Relaxed surfaces of La2Zr2O7 (Fd-3m)

Miller indices refer to the conventional cell with roughly a = 10.8 Å. A slab's termination, or an adsorbate's site, needn't be the most stable one. Unless it was free, the lattice is the bulk crystal's, which may come from another functional.

A (331) slab (20 La, 70 O and 20 Zr atoms), relaxed in r2SCAN with the first 44 atoms held:
110
Lattice="7.6468 0 0 3.8234 16.6658 0 0 0 27.937" pbc="T T F"
O 1.912 1.736 11.649
Zr 3.823 0.877 11.852
Zr 7.647 0.877 11.852
La 5.735 9.21 11.852
Zr 9.558 9.21 11.852
O 5.735 0.018 12.054
O 3.491 7.97 12.485
O 7.979 7.97 12.485
O 5.735 14.053 12.674
O 9.558 13.596 12.782
O 4.155 2.555 13.079
O 7.315 2.555 13.079
La 1.912 3.947 13.092
Zr 5.735 3.947 13.092
O 4.155 5.339 13.105
O 7.315 5.339 13.105
La 3.823 12.28 13.092
La 7.647 12.28 13.092
O 5.735 10.964 13.402
O 9.558 10.507 13.51
O 4.155 16.59 13.699
O 7.315 16.59 13.699
O 5.735 7.876 14.13
Zr 3.823 7.017 14.332
Zr 7.647 7.017 14.332
Zr 5.735 15.35 14.332
La 9.558 15.35 14.332
O 1.912 6.158 14.535
O 4.155 14.11 14.966
O 7.315 14.11 14.966
O 5.735 3.527 15.155
O 1.912 3.07 15.263
La 3.823 1.754 15.573
La 7.647 1.754 15.573
O 3.491 8.695 15.56
O 7.979 8.695 15.56
La 5.735 10.087 15.573
Zr 9.558 10.087 15.573
O 3.491 11.479 15.586
O 7.979 11.479 15.586
O 5.735 0.439 15.883
O 5.735 16.647 15.991
O 4.155 6.064 16.18
O 7.315 6.064 16.18
O 1.912 1.261 7.857
O 3.637 7.243 8.132
O 7.833 7.243 8.132
La 5.735 8.527 8.07
O 3.383 9.9 8.084
O 8.087 9.9 8.084
Zr 1.912 8.317 8.228
O 9.558 15.536 8.449
La 3.97 16.542 8.414
La 7.501 16.542 8.414
O 5.735 14.996 8.575
O 4.058 4.22 8.881
O 7.412 4.22 8.881
O 9.558 12.247 9.205
La 1.912 3.063 9.306
O 5.735 10.721 9.33
Zr 3.727 11.327 9.435
Zr 7.743 11.327 9.435
Zr 5.735 3.289 9.483
O 4.272 1.698 9.912
O 7.198 1.698 9.912
O 5.735 7.639 10.149
O 1.912 7.953 10.169
La 3.821 6.14 10.404
La 7.649 6.14 10.404
O 4.142 13.063 10.546
O 7.328 13.063 10.546
La 9.558 14.427 10.523
Zr 5.735 14.399 10.598
O 4.177 15.822 10.674
O 7.293 15.822 10.674
O 1.912 4.879 10.873
O 5.735 4.493 11.013
O 3.52 10.419 11.179
O 7.95 10.419 11.179
O 9.558 14.091 16.648
La 1.912 4.882 16.947
Zr 5.735 4.948 16.929
Zr 3.822 13.145 16.909
Zr 7.648 13.145 16.909
O 5.735 12.297 17.101
O 4.104 3.562 17.518
O 7.366 3.562 17.518
O 9.558 9.586 17.594
O 5.735 9.348 17.734
O 3.801 0.876 17.832
O 7.67 0.876 17.832
O 4.235 14.899 18.003
O 7.236 14.899 18.003
La 9.558 16.028 17.981
Zr 5.735 16.278 18.016
La 3.836 7.889 18.088
La 7.634 7.889 18.088
O 1.912 6.691 18.288
O 5.735 6.318 18.411
O 3.354 12.136 18.581
O 8.116 12.136 18.581
Zr 3.683 2.393 19.085
Zr 7.787 2.393 19.085
O 1.912 3.522 19.132
Zr 9.558 10.693 19.198
La 5.735 11.015 19.22
O 1.912 1.018 19.572
O 5.735 2.197 19.672
O 3.654 9.721 19.755
O 7.817 9.721 19.755

A (211) slab (20 La, 70 O and 20 Zr atoms), relaxed in r2SCAN with the first 38 atoms held:
110
Lattice="7.6468 0 0 0 18.7307 0 0 0 26.6772" pbc="T T F"
O 1.912 11.436 11.514
O 1.912 16.118 11.514
O 4.155 3.631 12.043
O 7.315 3.631 12.043
O 4.155 17.679 12.043
O 7.315 17.679 12.043
La 0 6.244 12.235
La 3.823 6.244 12.235
Zr 0 15.609 12.235
Zr 3.823 15.609 12.235
O 0.332 8.856 12.427
O 3.491 8.856 12.427
O 0.332 13.539 12.427
O 3.491 13.539 12.427
O 5.735 1.051 12.955
O 5.735 15.1 12.955
O 1.912 0.78 13.339
La 1.912 3.122 13.339
Zr 5.735 3.122 13.339
O 1.912 5.463 13.339
Zr 1.912 12.487 13.339
La 5.735 12.487 13.339
O 5.735 5.192 13.722
O 5.735 9.875 13.722
O 0.332 11.436 14.251
O 3.491 11.436 14.251
O 0.332 16.118 14.251
O 3.491 16.118 14.251
La 0 0 14.442
La 3.823 0 14.442
Zr 0 9.365 14.442
Zr 3.823 9.365 14.442
O 4.155 2.612 14.634
O 7.315 2.612 14.634
O 4.155 7.295 14.634
O 7.315 7.295 14.634
O 1.912 8.856 15.163
O 1.912 13.539 15.163
O 0.199 6.358 7.744
O 3.119 7.226 7.846
O 5.187 16.672 7.826
La 4.065 0.237 7.923
O 3.689 2.318 7.953
Zr 3.868 8.919 7.994
O 5.553 8.513 8.621
O 5.669 13.252 8.628
O 1.615 3.848 8.828
O 2.254 17.856 8.799
Zr 1.671 5.904 8.921
La 5.861 5.948 8.864
O 1.882 13.365 9.009
Zr 5.657 15.19 8.958
La 1.918 15.683 9.163
O 5.822 3.558 9.385
O 3.326 9.968 9.568
Zr 3.643 3.197 9.769
O 3.642 5.253 9.8
O 0.215 10.027 9.965
La 0.041 12.328 10.023
O 4.254 0.898 10.13
Zr 0.065 3.187 10.076
La 3.709 12.476 10.123
O 7.311 15.33 10.089
O 7.272 1.09 10.243
O 0.091 5.351 10.16
O 4.085 15.074 10.166
O 1.868 7.317 10.618
O 1.974 2.414 10.914
La 1.881 0.114 11.006
O 5.715 7.025 11.11
Zr 1.802 9.3 11.053
La 5.821 9.303 11.087
O 5.675 11.693 11.157
Zr 5.783 0.143 11.267
Zr 5.783 6.1 15.411
O 5.675 13.282 15.52
Zr 1.802 15.674 15.624
La 5.821 15.671 15.59
O 5.715 17.949 15.567
La 1.881 6.129 15.671
O 1.974 3.83 15.763
O 1.868 17.657 16.059
O 7.272 5.154 16.434
O 0.091 0.892 16.517
O 4.254 5.345 16.547
O 4.085 9.9 16.511
Zr 0.065 3.056 16.602
O 7.311 9.644 16.588
La 3.709 12.498 16.554
La 0.041 12.647 16.654
O 0.215 14.947 16.712
O 3.642 0.991 16.878
Zr 3.643 3.046 16.908
O 3.326 15.006 17.11
O 5.822 2.686 17.292
La 1.918 9.291 17.514
Zr 5.657 9.785 17.719
O 1.882 11.609 17.668
Zr 1.671 0.34 17.756
La 5.861 0.295 17.814
O 1.615 2.395 17.85
O 2.254 7.119 17.878
O 5.669 11.722 18.049
O 5.553 16.461 18.056
O 3.689 3.925 18.724
Zr 3.868 16.055 18.683
La 4.065 6.006 18.754
O 3.119 17.749 18.831
O 5.187 8.303 18.851
O 0.199 18.616 18.933

A (331) slab (20 La, 70 O and 20 Zr atoms), relaxed in r2SCAN with the first 43 atoms held:
110
Lattice="7.6468 0 0 3.8234 16.6658 0 0 0 28.4755" pbc="T T F"
Zr 3.823 5.263 11.959
Zr 7.647 5.263 11.959
Zr 5.735 13.596 11.959
La 9.558 13.596 11.959
O 1.912 4.404 12.162
O 4.155 12.356 12.592
O 7.315 12.356 12.592
O 5.735 1.773 12.782
O 1.912 1.316 12.89
La 0 0 13.2
La 3.823 0 13.2
O 3.491 6.941 13.187
O 7.979 6.941 13.187
Zr 1.912 8.333 13.2
La 5.735 8.333 13.2
O 3.491 9.725 13.213
O 7.979 9.725 13.213
O 9.558 15.35 13.51
O 5.735 14.893 13.618
O 4.155 4.31 13.807
O 7.315 4.31 13.807
O 9.558 12.262 14.238
La 1.912 3.07 14.44
Zr 5.735 3.07 14.44
Zr 3.823 11.403 14.44
Zr 7.647 11.403 14.44
O 5.735 10.544 14.643
O 4.155 1.83 15.073
O 7.315 1.83 15.073
O 1.912 7.913 15.263
O 5.735 7.456 15.371
La 3.823 6.14 15.681
La 7.647 6.14 15.681
O 4.155 13.081 15.668
O 7.315 13.081 15.668
Zr 5.735 14.473 15.681
La 9.558 14.473 15.681
O 4.155 15.865 15.694
O 7.315 15.865 15.694
O 1.912 4.824 15.991
O 5.735 4.367 16.098
O 3.491 10.45 16.288
O 7.979 10.45 16.288
O 1.912 6.126 7.905
O 5.735 5.815 8.018
La 3.771 4.663 8.38
La 7.699 4.663 8.38
O 5.735 2.827 8.617
O 1.912 3.221 8.628
O 5.735 15.909 8.92
O 3.624 8.786 9.051
O 7.847 8.786 9.051
O 9.558 15.366 9.128
Zr 1.912 7.642 9.338
La 5.735 7.585 9.456
Zr 3.833 15.832 9.607
Zr 7.637 15.832 9.607
O 3.443 6.227 10.177
O 8.027 6.227 10.177
O 5.735 12.366 10.383
O 4.041 0.84 10.525
O 7.429 0.84 10.525
Zr 5.735 2.332 10.472
O 9.558 11.915 10.513
La 1.912 2.421 10.671
La 3.789 10.543 10.709
La 7.681 10.543 10.709
O 4.15 3.586 10.751
O 7.321 3.586 10.751
O 5.735 9.278 11.143
O 9.558 8.761 11.193
O 4.04 14.89 11.306
O 7.43 14.89 11.306
O 5.735 6.082 11.798
O 1.912 1.836 16.745
Zr 9.558 9.289 16.816
La 5.735 9.392 16.771
Zr 3.794 0.884 16.967
Zr 7.676 0.884 16.967
O 5.735 0.046 17.203
O 3.517 8.001 17.555
O 7.954 8.001 17.555
O 5.735 13.906 17.797
Zr 5.735 3.922 17.985
O 9.558 13.684 17.95
O 4.174 2.625 18.107
O 7.296 2.625 18.107
La 1.912 3.843 18.192
O 4.181 5.308 18.243
O 7.289 5.308 18.243
La 3.82 12.341 18.539
La 7.65 12.341 18.539
O 9.558 10.505 18.587
O 5.735 10.788 18.636
O 4.291 16.568 18.677
O 7.179 16.568 18.677
Zr 3.718 7.064 19.277
Zr 7.752 7.064 19.277
Zr 5.735 15.178 19.299
La 9.558 15.503 19.306
O 1.912 6.06 19.541
O 5.735 7.543 19.572
O 3.999 14.239 19.932
O 7.472 14.239 19.932
Zr 9.558 10.06 20.513
O 3.37 8.494 20.637
O 8.101 8.494 20.637
La 5.735 9.794 20.676
O 3.641 11.146 20.661
O 7.829 11.146 20.661

A (110) slab (12 La, 42 O and 12 Zr atoms), relaxed in r2SCAN with the first 22 atoms held:
66
Lattice="7.6468 0 0 0 10.8142 0 0 0 25.5304" pbc="T T F"
Zr 0 0 11.643
Zr 3.823 0 11.643
O 1.912 0.882 11.643
O 5.735 3.586 11.643
O 1.912 4.055 11.643
La 0 5.407 11.643
La 3.823 5.407 11.643
O 5.735 6.759 11.643
O 1.912 7.228 11.643
O 5.735 9.932 11.643
O 4.155 1.352 13.223
O 7.315 1.352 13.223
O 0.332 9.462 13.223
O 3.491 9.462 13.223
La 1.912 2.704 13.555
Zr 5.735 2.704 13.555
Zr 1.912 8.111 13.555
La 5.735 8.111 13.555
O 4.155 4.055 13.887
O 7.315 4.055 13.887
O 0.332 6.759 13.887
O 3.491 6.759 13.887
O 1.912 5.183 7.261
O 5.735 5.631 7.261
O 5.735 1.668 7.842
O 1.912 9.146 7.842
La 0 0 7.942
La 3.823 0 7.942
O 1.912 1.325 7.893
Zr 0 5.407 7.923
Zr 3.823 5.407 7.923
O 5.735 9.489 7.893
O 4.039 4.009 9.248
O 7.431 4.009 9.248
O 0.216 6.805 9.248
O 3.608 6.805 9.248
Zr 5.735 2.596 9.622
Zr 1.912 8.218 9.622
La 1.912 2.531 9.816
La 5.735 8.283 9.816
O 4.15 1.352 10.032
O 7.32 1.352 10.032
O 0.327 9.462 10.032
O 3.496 9.462 10.032
O 1.912 1.451 15.529
O 5.735 1.726 15.451
O 1.912 4.444 15.496
O 5.735 6.37 15.496
O 1.912 9.088 15.451
O 5.735 9.363 15.529
Zr 0 5.407 15.574
Zr 3.823 5.407 15.574
La 0 0 15.795
La 3.823 0 15.795
O 4.305 4.069 16.978
O 7.165 4.069 16.978
O 0.481 6.745 16.978
O 3.342 6.745 16.978
Zr 5.735 2.568 17.244
Zr 1.912 8.246 17.244
La 1.912 2.866 17.325
La 5.735 7.948 17.325
O 3.991 1.53 17.615
O 7.479 1.53 17.615
O 0.167 9.284 17.615
O 3.656 9.284 17.615

A (111) slab (8 La, 28 O and 8 Zr atoms), relaxed in r2SCAN with the first 18 atoms held:
44
Lattice="7.6468 0 0 -3.8234 6.6223 0 0 0 26.5662" pbc="T T F"
O 0.332 2.399 11.484
O 3.491 2.399 11.484
O 1.912 5.135 11.484
Zr 1.912 1.104 11.993
La 5.735 1.104 11.993
Zr 0 4.415 11.993
Zr 3.823 4.415 11.993
O -1.912 3.694 12.503
O -3.491 6.431 12.503
O -0.332 6.431 12.503
O 1.912 1.487 14.064
O 0.332 4.223 14.064
O 3.491 4.223 14.064
O 5.735 1.104 14.335
La 0 0 15.115
La 3.823 0 15.115
La -1.912 3.311 15.115
Zr 1.912 3.311 15.115
O -1.912 3.546 8.044
O -3.62 6.505 8.044
O -0.204 6.505 8.044
O 1.912 3.311 8.292
Zr -1.912 5.519 8.724
La -0.004 2.205 8.854
La 3.827 2.205 8.854
La 1.912 5.523 8.854
O 5.735 1.104 9.818
O 1.912 0.625 10.086
O -0.415 4.654 10.086
O 4.238 4.654 10.086
O 0.291 2.376 16.271
O 3.532 2.376 16.271
O 1.912 5.182 16.271
O -1.912 5.519 16.269
O 4.212 0.224 18.192
O 7.258 0.224 18.192
Zr 0.071 2.249 18.225
Zr 3.752 2.249 18.225
O 5.735 2.863 18.192
Zr 1.912 5.436 18.225
La -1.912 5.519 18.512
O 1.912 1.537 18.855
O 0.375 4.198 18.855
O 3.448 4.198 18.855

A (111) slab (32 La, 112 O and 32 Zr atoms), relaxed in r2SCAN with the first 76 atoms held:
176
Lattice="15.2936 0 0 -7.6468 13.2446 0 0 0 28.1271" pbc="T T F"
Zr 1.912 1.104 11.993
La 5.735 1.104 11.993
Zr 9.558 1.104 11.993
La 13.382 1.104 11.993
Zr 0 4.415 11.993
Zr 3.823 4.415 11.993
Zr 7.647 4.415 11.993
Zr 11.47 4.415 11.993
Zr -1.912 7.726 11.993
La 1.912 7.726 11.993
Zr 5.735 7.726 11.993
La 9.558 7.726 11.993
Zr -3.823 11.037 11.993
Zr 0 11.037 11.993
Zr 3.823 11.037 11.993
Zr 7.647 11.037 11.993
O -1.912 3.694 12.503
O 5.735 3.694 12.503
O -3.491 6.431 12.503
O -0.332 6.431 12.503
O 4.155 6.431 12.503
O 7.315 6.431 12.503
O -5.735 10.317 12.503
O 1.912 10.317 12.503
O -7.315 13.053 12.503
O -4.155 13.053 12.503
O 0.332 13.053 12.503
O 3.491 13.053 12.503
O 1.912 1.487 14.064
O 9.558 1.487 14.064
O 0.332 4.223 14.064
O 3.491 4.223 14.064
O 7.979 4.223 14.064
O 11.138 4.223 14.064
O -1.912 8.109 14.064
O 5.735 8.109 14.064
O -3.491 10.846 14.064
O -0.332 10.846 14.064
O 4.155 10.846 14.064
O 7.315 10.846 14.064
O 5.735 1.104 14.335
O 13.382 1.104 14.335
O 1.912 7.726 14.335
O 9.558 7.726 14.335
La 0 0 15.115
La 3.823 0 15.115
La 7.647 0 15.115
La 11.47 0 15.115
La -1.912 3.311 15.115
Zr 1.912 3.311 15.115
La 5.735 3.311 15.115
Zr 9.558 3.311 15.115
La -3.823 6.622 15.115
La 0 6.622 15.115
La 3.823 6.622 15.115
La 7.647 6.622 15.115
La -5.735 9.933 15.115
Zr -1.912 9.933 15.115
La 1.912 9.933 15.115
Zr 5.735 9.933 15.115
O -1.912 5.519 15.895
O 5.735 5.519 15.895
O -5.735 12.141 15.895
O 1.912 12.141 15.895
O 0.332 2.399 16.167
O 3.491 2.399 16.167
O 7.979 2.399 16.167
O 11.138 2.399 16.167
O 1.912 5.135 16.167
O 9.558 5.135 16.167
O -3.491 9.021 16.167
O -0.332 9.021 16.167
O 4.155 9.021 16.167
O 7.315 9.021 16.167
O -1.912 11.758 16.167
O 5.735 11.758 16.167
O -1.912 3.54 7.961
O -3.625 6.508 7.961
O -0.198 6.508 7.961
O 4.064 6.508 7.972
O 7.406 6.508 7.972
O -5.756 10.199 7.972
O 1.933 10.199 7.972
O -7.428 13.094 7.972
O 3.604 13.094 7.972
O 1.933 3.299 8.166
O 9.537 3.299 8.166
O 5.735 9.933 8.194
O -1.912 9.958 8.166
Zr -1.912 5.519 8.713
La -0.062 2.289 8.834
La 11.532 2.289 8.834
La 1.81 5.532 8.834
La 9.66 5.532 8.834
Zr 5.735 5.82 8.845
La -3.784 8.735 8.834
La -0.04 8.735 8.834
La 3.818 8.827 8.812
La 7.652 8.827 8.812
Zr -5.996 11.99 8.845
Zr 2.173 11.99 8.845
La 5.735 12.147 8.812
La 3.647 2.309 9.166
La 7.823 2.309 9.166
La -1.912 11.937 9.166
O 5.735 1.104 9.447
O 13.382 1.11 9.714
O 1.907 7.723 9.714
O 9.564 7.723 9.714
O 2.107 0.66 9.891
O 9.363 0.66 9.891
O 4.305 4.467 9.891
O 7.165 4.467 9.891
O 5.735 7.41 9.946
O 3.55 11.195 9.946
O 7.92 11.195 9.946
O -4.11 11.428 9.891
O 0.286 11.428 9.891
O -0.361 4.623 9.957
O 11.831 4.623 9.957
O -1.912 7.309 9.957
O 0.391 2.396 11.455
O 3.514 2.386 11.543
O 7.956 2.386 11.543
O 11.079 2.396 11.455
O 1.944 5.085 11.455
O 9.526 5.085 11.455
O 4.162 9.025 11.507
O 7.308 9.025 11.507
O -3.464 9.074 11.455
O -0.359 9.074 11.455
O 5.735 11.749 11.507
O -1.912 11.784 11.543
O 11.595 0.061 17.53
O 15.169 0.061 17.53
O 13.382 3.186 17.509
O 0.108 6.685 17.509
O 3.708 6.7 17.53
O 7.762 6.7 17.53
O 11.362 6.685 17.509
O 1.921 9.795 17.53
O 9.549 9.795 17.53
O 4.202 0.219 17.95
O 7.268 0.219 17.95
O 5.735 2.874 17.95
Zr 3.676 2.292 18.145
Zr 7.794 2.292 18.145
Zr -1.912 11.971 18.145
Zr -0.138 2.176 18.165
Zr 11.608 2.176 18.165
La -1.912 5.519 18.222
Zr 1.87 5.654 18.165
Zr 9.6 5.654 18.165
Zr -3.92 8.726 18.165
Zr 0.096 8.726 18.165
Zr 3.732 8.777 18.153
Zr 7.738 8.777 18.153
Zr 5.735 12.246 18.153
La 5.735 5.614 18.26
La -5.818 12.093 18.26
La 1.995 12.093 18.26
O 1.833 1.574 18.702
O 9.637 1.574 18.702
O 0.386 4.192 18.679
O 3.377 4.247 18.702
O 8.093 4.247 18.702
O 11.084 4.192 18.679
O -1.912 8.172 18.679
O 5.735 8.162 18.689
O -3.455 10.734 18.702
O -0.368 10.734 18.702
O 4.201 10.819 18.689
O 7.269 10.819 18.689
O 13.382 1.131 19.035
O 1.888 7.712 19.035
O 9.583 7.712 19.035
